Relaxed structures from a DFT study of BCl3 adsorbed on bare TiN(111), ending in Ti

They can include metastable forms and reference structures, such as a clean host or a free molecule. Learned potentials proposed many of the starting structures, and made any amorphous part.

A slab (BCl3N36O12Ti48, net moment 4.2 μB), relaxed in r2SCAN+rVV10 with the first 48 atoms held:
100
Lattice="10.3475 0 0 -5.1737 8.9612 0 0 0 29" pbc="T T F"
O 1.725 0 5
O 6.898 0 5
O -0.862 1.494 5
O 4.311 1.494 5
O 1.725 2.987 5
O 6.898 2.987 5
O -0.862 4.481 5
O 4.311 4.481 5
O -3.449 5.974 5
O 1.725 5.974 5
O -0.862 7.468 5
O 4.311 7.468 5
Ti 3.449 0 5.95
Ti 8.623 0 5.95
Ti 0.862 1.494 5.95
Ti 6.036 1.494 5.95
Ti -1.725 2.987 5.95
Ti 3.449 2.987 5.95
Ti 0.862 4.481 5.95
Ti 6.036 4.481 5.95
Ti -1.725 5.974 5.95
Ti 3.449 5.974 5.95
Ti -4.311 7.468 5.95
Ti 0.862 7.468 5.95
N 0 0 7.17
N 5.174 0 7.17
N 2.587 1.494 7.17
N 7.761 1.494 7.17
N 0 2.987 7.17
N 5.174 2.987 7.17
N -2.587 4.481 7.17
N 2.587 4.481 7.17
N 0 5.974 7.17
N 5.174 5.974 7.17
N -2.587 7.468 7.17
N 2.587 7.468 7.17
Ti 1.725 0 8.389
Ti 6.898 0 8.389
Ti -0.862 1.494 8.389
Ti 4.311 1.494 8.389
Ti 1.725 2.987 8.389
Ti 6.898 2.987 8.389
Ti -0.862 4.481 8.389
Ti 4.311 4.481 8.389
Ti -3.449 5.974 8.389
Ti 1.725 5.974 8.389
Ti -0.862 7.468 8.389
Ti 4.311 7.468 8.389
N 8.628 0.005 9.632
N 0.859 1.493 9.627
N 6.032 1.494 9.626
N 3.448 2.985 9.622
N 8.62 2.989 9.627
N 0.864 4.478 9.626
N 6.038 4.489 9.626
N -1.723 5.981 9.632
N 3.456 5.98 9.626
N -4.306 7.478 9.635
N 0.865 7.466 9.627
N -1.723 8.958 9.627
Ti -0.004 0.004 10.874
Ti 2.578 1.479 10.857
Ti 7.752 1.492 10.868
Ti -0.005 2.974 10.864
Ti 5.175 2.995 10.852
Ti -2.589 4.485 10.862
Ti 2.593 4.485 10.852
Ti 0.002 5.966 10.868
Ti 5.186 5.995 10.88
Ti -2.581 7.467 10.874
Ti 2.592 7.468 10.862
Ti -0.009 8.951 10.863
N 6.873 0.007 12.075
N 4.32 1.508 12.056
N 9.474 1.494 12.104
N 1.732 3.001 12.056
N 6.893 2.988 12.075
N -0.844 4.462 12.075
N 4.329 4.511 12.067
N -3.433 5.967 12.105
N 1.728 5.971 12.075
N -0.856 7.459 12.104
N 4.297 7.478 12.105
N -3.451 8.959 12.117
Ti 8.605 0.021 13.194
Ti 3.454 0.059 13.233
Ti 0.912 1.527 13.233
Ti 6.019 1.506 13.214
Ti -1.741 3.014 13.196
Ti 3.445 2.98 13.175
Ti 0.881 4.472 13.214
Ti 6.021 4.472 13.203
Ti -1.698 5.97 13.194
Ti 3.449 5.958 13.202
Ti 0.893 7.468 13.196
Ti 6.035 7.466 13.239
B 2.706 1.699 14.793
Cl 10.188 0.051 14.995
Cl -2.463 7.354 14.995
Cl 2.604 1.523 16.529

A slab (BCl3N36O12Ti48, net moment 6 μB), relaxed in rev-vdW-DF2 with the first 48 atoms held:
100
Lattice="10.362 0 0 -5.181 8.9737 0 0 0 29.0406" pbc="T T F"
O 1.727 0 5.007
O 6.908 0 5.007
O -0.863 1.496 5.007
O 4.317 1.496 5.007
O 1.727 2.991 5.007
O 6.908 2.991 5.007
O -0.863 4.487 5.007
O 4.317 4.487 5.007
O -3.454 5.982 5.007
O 1.727 5.982 5.007
O -0.863 7.479 5.007
O 4.317 7.479 5.007
Ti 3.454 0 5.958
Ti 8.635 0 5.958
Ti 0.863 1.496 5.958
Ti 6.045 1.496 5.958
Ti -1.727 2.991 5.958
Ti 3.454 2.991 5.958
Ti 0.863 4.487 5.958
Ti 6.045 4.487 5.958
Ti -1.727 5.982 5.958
Ti 3.454 5.982 5.958
Ti -4.317 7.479 5.958
Ti 0.863 7.479 5.958
N 0 0 7.18
N 5.181 0 7.18
N 2.591 1.496 7.18
N 7.772 1.496 7.18
N 0 2.991 7.18
N 5.181 2.991 7.18
N -2.591 4.487 7.18
N 2.591 4.487 7.18
N 0 5.982 7.18
N 5.181 5.982 7.18
N -2.591 7.479 7.18
N 2.591 7.479 7.18
Ti 1.727 0 8.401
Ti 6.908 0 8.401
Ti -0.863 1.496 8.401
Ti 4.317 1.496 8.401
Ti 1.727 2.991 8.401
Ti 6.908 2.991 8.401
Ti -0.863 4.487 8.401
Ti 4.317 4.487 8.401
Ti -3.454 5.982 8.401
Ti 1.727 5.982 8.401
Ti -0.863 7.479 8.401
Ti 4.317 7.479 8.401
N 3.453 -0.001 9.637
N 8.638 0 9.641
N 0.864 1.495 9.637
N 6.044 1.501 9.637
N -1.727 2.997 9.636
N 3.457 2.997 9.641
N 0.869 4.489 9.637
N 6.044 4.493 9.642
N -1.729 5.984 9.641
N 3.459 5.985 9.642
N 0.868 7.481 9.636
N 6.044 7.477 9.642
Ti 5.182 0.001 10.871
Ti 2.59 1.495 10.871
Ti 7.771 1.498 10.87
Ti 0.001 2.993 10.871
Ti 5.189 2.998 10.886
Ti 2.593 4.498 10.886
Ti 7.764 4.484 10.886
Ti 0.002 5.983 10.87
Ti 5.182 5.984 10.904
Ti -2.598 7.483 10.886
Ti 2.592 7.471 10.886
Ti -5.173 8.97 10.886
N 1.732 0.008 12.117
N 6.911 0.004 12.097
N -0.861 1.497 12.097
N 4.319 1.499 12.097
N 1.73 2.995 12.097
N 6.914 2.989 12.116
N -0.862 4.491 12.097
N 4.319 4.489 12.123
N -3.45 5.986 12.121
N 1.723 5.987 12.116
N -0.863 7.48 12.097
N 4.319 7.483 12.12
Ti 3.466 0.015 13.204
Ti 8.626 0.028 13.205
Ti 0.87 1.513 13.205
Ti 6.051 1.493 13.203
Ti -1.712 2.991 13.202
Ti 3.445 2.977 13.206
Ti 0.858 4.491 13.204
Ti -1.698 5.988 13.205
Ti 0.857 7.49 13.202
Ti 6.04 4.507 13.269
Ti 3.474 5.989 13.271
Ti 6.038 7.467 13.268
B 5.186 5.99 15.092
Cl 6.074 4.452 15.759
Cl 3.41 5.992 15.759
Cl -4.287 7.529 15.756

A slab (BCl3N36O12Ti48, net moment 5.9 μB), relaxed in vdW-DF2 with the first 48 atoms held:
100
Lattice="10.6041 0 0 -5.3021 9.1834 0 0 0 29.7192" pbc="T T F"
O 1.768 0 5.124
O 7.069 0 5.124
O -0.883 1.531 5.124
O 4.418 1.531 5.124
O 1.768 3.061 5.124
O 7.069 3.061 5.124
O -0.883 4.592 5.124
O 4.418 4.592 5.124
O -3.535 6.122 5.124
O 1.768 6.122 5.124
O -0.883 7.653 5.124
O 4.418 7.653 5.124
Ti 3.534 0 6.098
Ti 8.837 0 6.098
Ti 0.883 1.531 6.098
Ti 6.186 1.531 6.098
Ti -1.768 3.061 6.098
Ti 3.534 3.061 6.098
Ti 0.883 4.592 6.098
Ti 6.186 4.592 6.098
Ti -1.768 6.122 6.098
Ti 3.534 6.122 6.098
Ti -4.418 7.653 6.098
Ti 0.883 7.653 6.098
N 0 0 7.348
N 5.302 0 7.348
N 2.651 1.531 7.348
N 7.953 1.531 7.348
N 0 3.061 7.348
N 5.302 3.061 7.348
N -2.651 4.592 7.348
N 2.651 4.592 7.348
N 0 6.122 7.348
N 5.302 6.122 7.348
N -2.651 7.653 7.348
N 2.651 7.653 7.348
Ti 1.768 0 8.597
Ti 7.069 0 8.597
Ti -0.883 1.531 8.597
Ti 4.418 1.531 8.597
Ti 1.768 3.061 8.597
Ti 7.069 3.061 8.597
Ti -0.883 4.592 8.597
Ti 4.418 4.592 8.597
Ti -3.535 6.122 8.597
Ti 1.768 6.122 8.597
Ti -0.883 7.653 8.597
Ti 4.418 7.653 8.597
N 8.84 -0.001 9.863
N 0.883 1.528 9.858
N 6.185 1.537 9.858
N -1.768 3.067 9.857
N 3.538 3.066 9.863
N 0.89 4.594 9.858
N 6.184 4.598 9.867
N -1.77 6.124 9.863
N 3.541 6.124 9.867
N 6.184 7.65 9.868
N 0.89 7.655 9.857
N -1.769 9.182 9.858
Ti 5.302 0 11.119
Ti 2.65 1.528 11.118
Ti 7.951 1.533 11.117
Ti 0 3.063 11.119
Ti 5.311 3.07 11.139
Ti 2.654 4.605 11.139
Ti 7.942 4.588 11.139
Ti 0.003 6.122 11.117
Ti 2.654 7.642 11.139
Ti -2.662 7.657 11.139
Ti -5.293 9.177 11.139
Ti 5.303 6.123 11.171
N 1.771 0.007 12.399
N 7.071 0.003 12.373
N -0.88 1.532 12.373
N 4.42 1.533 12.373
N 1.769 3.064 12.373
N 7.075 3.058 12.399
N -0.883 4.594 12.373
N 4.421 4.596 12.415
N -3.535 6.125 12.413
N 1.763 6.125 12.399
N -0.884 7.655 12.373
N 4.421 7.654 12.412
Ti 3.548 0.017 13.508
Ti 8.822 0.035 13.506
Ti 6.193 1.524 13.507
Ti 0.892 1.55 13.509
Ti 3.521 3.038 13.507
Ti -1.751 3.058 13.506
Ti 0.874 4.595 13.508
Ti -1.73 6.127 13.506
Ti 0.873 7.664 13.506
Ti 6.186 4.604 13.597
Ti 3.546 6.129 13.599
Ti 6.184 7.649 13.597
B 5.306 6.128 15.471
Cl 6.204 4.571 16.157
Cl 3.507 6.129 16.157
Cl -4.398 7.686 16.157

A slab (BCl3N36O12Ti48), relaxed in rev-vdW-DF2 with the first 48 atoms held:
100
Lattice="10.362 0 0 -5.181 8.9737 0 0 0 29.0406" pbc="T T F"
O 1.727 0 5.007
O 6.908 0 5.007
O -0.863 1.496 5.007
O 4.317 1.496 5.007
O 1.727 2.991 5.007
O 6.908 2.991 5.007
O -0.863 4.487 5.007
O 4.317 4.487 5.007
O -3.454 5.982 5.007
O 1.727 5.982 5.007
O -0.863 7.479 5.007
O 4.317 7.479 5.007
Ti 3.454 0 5.958
Ti 8.635 0 5.958
Ti 0.863 1.496 5.958
Ti 6.045 1.496 5.958
Ti -1.727 2.991 5.958
Ti 3.454 2.991 5.958
Ti 0.863 4.487 5.958
Ti 6.045 4.487 5.958
Ti -1.727 5.982 5.958
Ti 3.454 5.982 5.958
Ti -4.317 7.479 5.958
Ti 0.863 7.479 5.958
N 0 0 7.18
N 5.181 0 7.18
N 2.591 1.496 7.18
N 7.772 1.496 7.18
N 0 2.991 7.18
N 5.181 2.991 7.18
N -2.591 4.487 7.18
N 2.591 4.487 7.18
N 0 5.982 7.18
N 5.181 5.982 7.18
N -2.591 7.479 7.18
N 2.591 7.479 7.18
Ti 1.727 0 8.401
Ti 6.908 0 8.401
Ti -0.863 1.496 8.401
Ti 4.317 1.496 8.401
Ti 1.727 2.991 8.401
Ti 6.908 2.991 8.401
Ti -0.863 4.487 8.401
Ti 4.317 4.487 8.401
Ti -3.454 5.982 8.401
Ti 1.727 5.982 8.401
Ti -0.863 7.479 8.401
Ti 4.317 7.479 8.401
N 3.457 0.003 9.642
N 8.64 0 9.645
N 0.867 1.494 9.645
N 6.048 1.503 9.645
N -1.726 2.994 9.641
N 3.451 2.993 9.642
N 0.859 4.489 9.645
N 6.037 4.488 9.64
N -1.72 5.991 9.642
N 3.454 5.984 9.643
N -4.314 7.476 9.641
N 0.868 7.483 9.642
Ti -2.597 4.498 10.845
Ti 5.178 0.01 10.872
Ti 2.594 1.483 10.88
Ti 7.789 1.499 10.874
Ti -0.01 2.979 10.872
Ti 5.171 2.994 10.891
Ti 2.585 4.496 10.872
Ti 0.004 5.994 10.892
Ti 5.168 5.981 10.872
Ti -2.581 7.488 10.875
Ti 2.6 7.469 10.88
Ti -5.175 8.966 10.891
N 1.74 0 12.126
N 6.912 0.01 12.084
N -0.858 1.494 12.122
N 4.318 1.491 12.127
N 1.721 2.995 12.085
N 6.913 3.001 12.091
N -0.867 4.49 12.091
N 4.302 4.494 12.108
N -3.446 5.976 12.108
N 1.735 5.984 12.125
N -0.857 7.496 12.109
N 4.315 7.472 12.127
Ti 8.639 0.018 13.225
Ti 0.859 1.505 13.223
Ti 6.054 1.51 13.249
Ti 3.457 3.003 13.216
Ti -1.755 3.053 13.22
Ti 3.469 5.974 13.191
Ti -4.306 7.471 13.216
Ti 0.866 7.486 13.219
Ti -1.717 8.961 13.191
Ti 0.862 4.491 13.251
Ti 6.07 4.469 13.263
Ti -1.712 5.955 13.265
B -2.519 4.366 14.667
Cl 1.764 2.971 15.041
Cl 1.727 8.936 15.04
Cl -3.43 5.963 15.217

A slab (BCl3N36O12Ti48, net moment 1.4 μB), relaxed in vdW-DF2 with the first 48 atoms held:
100
Lattice="10.6041 0 0 -5.3021 9.1834 0 0 0 29.7192" pbc="T T F"
O 1.768 0 5.124
O 7.069 0 5.124
O -0.883 1.531 5.124
O 4.418 1.531 5.124
O 1.768 3.061 5.124
O 7.069 3.061 5.124
O -0.883 4.592 5.124
O 4.418 4.592 5.124
O -3.535 6.122 5.124
O 1.768 6.122 5.124
O -0.883 7.653 5.124
O 4.418 7.653 5.124
Ti 3.534 0 6.098
Ti 8.837 0 6.098
Ti 0.883 1.531 6.098
Ti 6.186 1.531 6.098
Ti -1.768 3.061 6.098
Ti 3.534 3.061 6.098
Ti 0.883 4.592 6.098
Ti 6.186 4.592 6.098
Ti -1.768 6.122 6.098
Ti 3.534 6.122 6.098
Ti -4.418 7.653 6.098
Ti 0.883 7.653 6.098
N 0 0 7.348
N 5.302 0 7.348
N 2.651 1.531 7.348
N 7.953 1.531 7.348
N 0 3.061 7.348
N 5.302 3.061 7.348
N -2.651 4.592 7.348
N 2.651 4.592 7.348
N 0 6.122 7.348
N 5.302 6.122 7.348
N -2.651 7.653 7.348
N 2.651 7.653 7.348
Ti 1.768 0 8.597
Ti 7.069 0 8.597
Ti -0.883 1.531 8.597
Ti 4.418 1.531 8.597
Ti 1.768 3.061 8.597
Ti 7.069 3.061 8.597
Ti -0.883 4.592 8.597
Ti 4.418 4.592 8.597
Ti -3.535 6.122 8.597
Ti 1.768 6.122 8.597
Ti -0.883 7.653 8.597
Ti 4.418 7.653 8.597
N 3.537 0.003 9.866
N 8.841 0.001 9.869
N 0.885 1.53 9.869
N 6.19 1.538 9.867
N -1.767 3.064 9.867
N 3.532 3.061 9.864
N 0.878 4.593 9.867
N 6.179 4.592 9.863
N -1.761 6.13 9.864
N 3.534 6.123 9.866
N -4.415 7.651 9.865
N 0.889 7.656 9.864
Ti 5.306 0.01 11.119
Ti 2.651 1.52 11.133
Ti 7.971 1.534 11.131
Ti -0.01 3.049 11.131
Ti 5.292 3.064 11.144
Ti -2.661 4.609 11.094
Ti 2.641 4.594 11.119
Ti 0.003 6.134 11.145
Ti 5.291 6.12 11.122
Ti 2.66 7.647 11.133
Ti -2.643 7.66 11.125
Ti -5.296 9.174 11.144
N 1.778 0 12.408
N 7.074 0.007 12.366
N -0.88 1.53 12.409
N 4.417 1.526 12.403
N 1.762 3.062 12.367
N 7.07 3.068 12.371
N -0.885 4.596 12.372
N 4.403 4.596 12.383
N -3.529 6.118 12.395
N 1.776 6.124 12.4
N 4.417 7.647 12.409
N -0.876 7.668 12.385
Ti 8.848 0.02 13.538
Ti 0.872 1.535 13.537
Ti -1.806 3.138 13.538
Ti 3.55 3.074 13.533
Ti 3.555 6.107 13.485
Ti -4.41 7.65 13.528
Ti 0.879 7.649 13.535
Ti -1.755 9.163 13.485
Ti 6.182 1.541 13.565
Ti 0.892 4.605 13.567
Ti 6.215 4.559 13.584
Ti -1.743 6.083 13.586
B -2.575 4.464 14.988
Cl 1.804 3.036 15.406
Cl 1.769 9.144 15.407
Cl -3.497 6.08 15.627
